Relaxed structures from a DFT study of the reaction Zn* + SiCl4(g) → [1 Si in Zn's place, with 2 Cl adsorbed]* + ZnCl2(g) at a top Zn atom (originally bonded to 3 O) on bare wurtzite ZnO(10-10)

They can include metastable forms and reference structures, such as a clean host or a free molecule. Learned potentials proposed many of the starting structures, and made any amorphous part.

A slab (Cl2O64SiZn63), relaxed in r2SCAN+rVV10 with the first 64 atoms held:
130
Lattice="12.232 0 0 -5.4269 10.9622 0 0 0 30" pbc="T T F"
O 2.527 0.332 6
O 8.643 0.332 6
O 4.228 3.072 6
O 10.344 3.072 6
O -0.187 5.813 6
O 5.929 5.813 6
O 1.514 8.554 6
O 7.63 8.554 6
Zn 0.992 1.289 6.344
Zn 7.108 1.289 6.344
Zn 2.693 4.03 6.344
Zn 8.809 4.03 6.344
Zn -1.722 6.77 6.344
Zn 4.394 6.77 6.344
Zn -0.02 9.511 6.344
Zn 6.096 9.511 6.344
Zn 3.892 1.382 6.815
Zn 10.008 1.382 6.815
Zn -0.522 4.123 6.815
Zn 5.593 4.123 6.815
Zn 1.179 6.863 6.815
Zn 7.295 6.863 6.815
Zn -3.236 9.604 6.815
Zn 2.88 9.604 6.815
O 5.562 0.35 6.964
O 11.678 0.35 6.964
O 1.147 3.091 6.964
O 7.263 3.091 6.964
O 2.848 5.832 6.964
O 8.964 5.832 6.964
O -1.566 8.572 6.964
O 4.55 8.572 6.964
O 3.349 1.715 8.765
O 9.465 1.715 8.765
O -1.066 4.455 8.765
O 5.05 4.455 8.765
O 0.635 7.196 8.765
O 6.751 7.196 8.765
O -3.779 9.936 8.765
O 2.336 9.936 8.765
Zn 6.102 0.01 8.878
Zn 12.218 0.01 8.878
Zn 1.687 2.75 8.878
Zn 7.803 2.75 8.878
Zn 3.389 5.491 8.878
Zn 9.505 5.491 8.878
Zn -1.026 8.231 8.878
Zn 5.09 8.231 8.878
Zn 3.021 0.02 9.675
Zn 9.136 0.02 9.675
Zn 4.722 2.76 9.675
Zn 10.838 2.76 9.675
Zn 0.307 5.501 9.675
Zn 6.423 5.501 9.675
Zn 2.008 8.242 9.675
Zn 8.124 8.242 9.675
O 0.285 1.722 9.758
O 6.401 1.722 9.758
O 1.986 4.463 9.758
O 8.102 4.463 9.758
O -2.428 7.203 9.758
O 3.688 7.203 9.758
O -0.727 9.944 9.758
O 5.389 9.944 9.758
O 2.482 0.328 11.561
O 8.629 0.351 11.567
Zn 0.83 1.398 11.645
Zn 6.944 1.4 11.644
O 4.196 3.089 11.555
O 10.312 3.088 11.56
Zn 2.52 4.118 11.643
Zn 8.624 4.107 11.624
O -0.223 5.834 11.561
O 5.894 5.815 11.606
Zn -1.892 6.873 11.619
Zn 4.212 6.862 11.64
O 1.497 8.558 11.564
O 7.603 8.585 11.562
Zn -0.175 9.611 11.618
Zn 5.924 9.628 11.638
Zn -0.524 4.12 12.439
Zn 7.313 6.869 12.389
Zn 2.886 9.603 12.45
O 5.58 0.328 12.512
Zn 3.911 1.354 12.453
Zn 10.027 1.38 12.46
O 7.253 3.1 12.545
Zn 5.561 4.083 12.521
O 8.949 5.824 12.501
Zn 1.172 6.858 12.452
O -1.574 8.576 12.497
Zn -3.23 9.616 12.488
O 11.696 0.343 12.57
O 1.127 3.099 12.55
O 2.833 5.826 12.554
O 4.563 8.558 12.552
O 3.356 1.692 14.264
O 9.445 1.79 14.349
O 2.286 9.941 14.344
O 5.05 4.449 14.444
O -1.101 4.501 14.36
Zn 9.452 5.476 14.402
O 0.556 7.227 14.366
O 6.917 7.346 14.437
Zn -1.083 8.332 14.406
O -3.88 9.67 14.426
Zn 6.032 0.047 14.468
Zn 12.213 0.003 14.524
Zn 1.733 2.729 14.495
Zn 7.741 2.806 14.506
Zn 3.377 5.48 14.494
Zn 5.044 8.302 14.5
Zn -1.205 2.671 14.963
Zn 0.477 5.406 14.953
Zn 6.538 5.455 15.026
O -2.698 7.353 15.001
Zn 2.144 8.138 14.963
Zn 3.787 10.958 14.959
Si -4.057 8.206 15.136
O 6.385 1.736 15.245
O 0.324 1.701 15.283
Zn 4.75 2.684 15.34
O 1.994 4.449 15.292
O 8.098 4.521 15.309
O 3.712 7.195 15.268
O -0.757 9.934 15.309
O 5.332 9.996 15.273
Zn 3.368 0.254 15.587
Cl 7.7 8.466 17.104
Cl 3.57 1.828 17.233

A slab (Cl2O64SiZn63), relaxed in r2SCAN+rVV10 with the first 64 atoms held:
130
Lattice="12.232 0 0 -5.4269 10.9622 0 0 0 30" pbc="T T F"
O 2.527 0.332 6
O 8.643 0.332 6
O 4.228 3.072 6
O 10.344 3.072 6
O -0.187 5.813 6
O 5.929 5.813 6
O 1.514 8.554 6
O 7.63 8.554 6
Zn 0.992 1.289 6.344
Zn 7.108 1.289 6.344
Zn 2.693 4.03 6.344
Zn 8.809 4.03 6.344
Zn -1.722 6.77 6.344
Zn 4.394 6.77 6.344
Zn -0.02 9.511 6.344
Zn 6.096 9.511 6.344
Zn 3.892 1.382 6.815
Zn 10.008 1.382 6.815
Zn -0.522 4.123 6.815
Zn 5.593 4.123 6.815
Zn 1.179 6.863 6.815
Zn 7.295 6.863 6.815
Zn -3.236 9.604 6.815
Zn 2.88 9.604 6.815
O 5.562 0.35 6.964
O 11.678 0.35 6.964
O 1.147 3.091 6.964
O 7.263 3.091 6.964
O 2.848 5.832 6.964
O 8.964 5.832 6.964
O -1.566 8.572 6.964
O 4.55 8.572 6.964
O 3.349 1.715 8.765
O 9.465 1.715 8.765
O -1.066 4.455 8.765
O 5.05 4.455 8.765
O 0.635 7.196 8.765
O 6.751 7.196 8.765
O -3.779 9.936 8.765
O 2.336 9.936 8.765
Zn 6.102 0.01 8.878
Zn 12.218 0.01 8.878
Zn 1.687 2.75 8.878
Zn 7.803 2.75 8.878
Zn 3.389 5.491 8.878
Zn 9.505 5.491 8.878
Zn -1.026 8.231 8.878
Zn 5.09 8.231 8.878
Zn 3.021 0.02 9.675
Zn 9.136 0.02 9.675
Zn 4.722 2.76 9.675
Zn 10.838 2.76 9.675
Zn 0.307 5.501 9.675
Zn 6.423 5.501 9.675
Zn 2.008 8.242 9.675
Zn 8.124 8.242 9.675
O 0.285 1.722 9.758
O 6.401 1.722 9.758
O 1.986 4.463 9.758
O 8.102 4.463 9.758
O -2.428 7.203 9.758
O 3.688 7.203 9.758
O -0.727 9.944 9.758
O 5.389 9.944 9.758
O 8.608 0.335 11.545
O 10.326 3.091 11.541
O 2.497 0.334 11.582
Zn 0.825 1.409 11.634
O 4.178 3.094 11.562
Zn 2.499 4.141 11.638
Zn 8.635 4.078 11.631
O -0.213 5.794 11.594
O 5.895 5.86 11.578
Zn -1.87 6.841 11.614
Zn 4.196 6.888 11.64
O 1.52 8.585 11.596
O 7.589 8.564 11.552
Zn -0.15 9.63 11.624
Zn 5.899 9.604 11.632
Zn 6.95 1.394 11.656
Zn 3.909 1.376 12.443
Zn 10.034 1.359 12.436
Zn 5.587 4.127 12.427
Zn 7.341 6.847 12.393
Zn -3.222 9.565 12.388
O 11.716 0.32 12.511
O 1.13 3.103 12.538
O 7.23 3.104 12.545
Zn -0.566 4.083 12.54
O 2.825 5.838 12.54
O 8.971 5.803 12.511
Zn 1.165 6.872 12.455
O -1.555 8.565 12.491
O 5.565 0.346 12.564
O 4.54 8.565 12.554
Zn 2.89 9.662 12.56
O 9.445 1.765 14.205
O 3.293 1.707 14.344
O 5.031 4.522 14.335
Zn 9.474 5.439 14.424
O 0.601 7.2 14.402
O 6.929 7.381 14.411
Zn -1.028 8.275 14.398
O -3.854 9.694 14.408
Zn 6.072 0.027 14.54
Zn 12.083 0.067 14.471
Zn 1.619 2.778 14.479
Zn 7.812 2.765 14.525
O -1.109 4.415 14.474
Zn 3.337 5.514 14.473
Zn 5.009 8.329 14.497
O 2.35 10 14.474
Zn 4.832 2.705 14.947
Zn 0.452 5.369 15.001
Zn 6.527 5.481 14.98
O -2.688 7.355 14.977
Zn 2.171 8.178 15.002
Zn -2.342 10.901 14.984
Si -4.046 8.205 15.124
O 5.31 9.996 15.244
O 0.291 1.708 15.252
O 6.367 1.756 15.278
O 2.015 4.448 15.315
O 8.059 4.529 15.279
O 3.72 7.189 15.284
O -0.799 9.936 15.275
Zn 9.212 0.156 15.363
Zn 10.836 2.595 15.361
Cl 9.58 1.682 17.132
Cl 7.73 8.491 17.085

A slab (Cl2O64SiZn63), relaxed in r2SCAN+rVV10 with the first 64 atoms held:
130
Lattice="12.232 0 0 -5.4269 10.9622 0 0 0 30" pbc="T T F"
O 2.527 0.332 6
O 8.643 0.332 6
O 4.228 3.072 6
O 10.344 3.072 6
O -0.187 5.813 6
O 5.929 5.813 6
O 1.514 8.554 6
O 7.63 8.554 6
Zn 0.992 1.289 6.344
Zn 7.108 1.289 6.344
Zn 2.693 4.03 6.344
Zn 8.809 4.03 6.344
Zn -1.722 6.77 6.344
Zn 4.394 6.77 6.344
Zn -0.02 9.511 6.344
Zn 6.096 9.511 6.344
Zn 3.892 1.382 6.815
Zn 10.008 1.382 6.815
Zn -0.522 4.123 6.815
Zn 5.593 4.123 6.815
Zn 1.179 6.863 6.815
Zn 7.295 6.863 6.815
Zn -3.236 9.604 6.815
Zn 2.88 9.604 6.815
O 5.562 0.35 6.964
O 11.678 0.35 6.964
O 1.147 3.091 6.964
O 7.263 3.091 6.964
O 2.848 5.832 6.964
O 8.964 5.832 6.964
O -1.566 8.572 6.964
O 4.55 8.572 6.964
O 3.349 1.715 8.765
O 9.465 1.715 8.765
O -1.066 4.455 8.765
O 5.05 4.455 8.765
O 0.635 7.196 8.765
O 6.751 7.196 8.765
O -3.779 9.936 8.765
O 2.336 9.936 8.765
Zn 6.102 0.01 8.878
Zn 12.218 0.01 8.878
Zn 1.687 2.75 8.878
Zn 7.803 2.75 8.878
Zn 3.389 5.491 8.878
Zn 9.505 5.491 8.878
Zn -1.026 8.231 8.878
Zn 5.09 8.231 8.878
Zn 3.021 0.02 9.675
Zn 9.136 0.02 9.675
Zn 4.722 2.76 9.675
Zn 10.838 2.76 9.675
Zn 0.307 5.501 9.675
Zn 6.423 5.501 9.675
Zn 2.008 8.242 9.675
Zn 8.124 8.242 9.675
O 0.285 1.722 9.758
O 6.401 1.722 9.758
O 1.986 4.463 9.758
O 8.102 4.463 9.758
O -2.428 7.203 9.758
O 3.688 7.203 9.758
O -0.727 9.944 9.758
O 5.389 9.944 9.758
O -0.214 5.826 11.544
O 2.475 0.324 11.583
O 8.612 0.347 11.576
Zn 0.801 1.392 11.637
Zn 6.93 1.392 11.649
O 4.195 3.089 11.564
O 10.332 3.089 11.563
Zn 2.511 4.136 11.635
Zn 8.652 4.109 11.633
O 5.91 5.858 11.582
Zn -1.874 6.858 11.635
Zn 4.211 6.885 11.637
O 1.491 8.552 11.562
O 7.584 8.579 11.556
Zn -0.169 9.606 11.633
Zn 5.903 9.623 11.636
Zn 3.885 1.374 12.436
Zn 5.595 4.128 12.436
Zn 7.358 6.851 12.394
Zn -3.2 9.547 12.394
O 5.546 0.346 12.544
Zn 9.999 1.4 12.467
O 1.14 3.081 12.519
O 7.253 3.097 12.544
Zn -0.509 4.148 12.491
O 2.848 5.832 12.519
O 8.974 5.808 12.53
Zn 1.16 6.836 12.491
O -1.548 8.564 12.531
Zn 2.856 9.599 12.468
O 11.666 0.343 12.555
O 4.544 8.576 12.556
O 3.293 1.71 14.344
O 5.032 4.51 14.344
O 9.45 1.787 14.377
O -1.055 4.485 14.354
O 0.617 7.177 14.351
O 6.887 7.401 14.407
O -3.902 9.725 14.406
O 2.267 9.921 14.378
Zn 6.02 0.007 14.51
Zn 12.108 0.038 14.497
Zn 1.637 2.817 14.465
Zn 7.767 2.821 14.51
Zn -2.704 5.471 14.496
Zn 3.305 5.504 14.466
Zn -1 8.215 14.498
Zn 5.013 8.314 14.497
Zn 4.841 2.689 14.949
O -2.743 7.396 14.894
Zn -1.201 2.705 15.008
Zn 6.517 5.501 14.983
Zn 2.145 8.096 15.009
Zn -2.364 10.901 14.983
Zn 3.748 10.961 14.983
Si 8.149 8.228 15.113
O 0.329 1.685 15.285
O 6.388 1.728 15.262
O 1.956 4.479 15.265
O 8.06 4.553 15.277
O 3.738 7.177 15.287
O -0.83 9.94 15.276
O 5.298 9.998 15.293
Zn 0.372 5.464 15.48
Cl 7.715 8.499 17.077
Cl -0.79 6.197 17.165
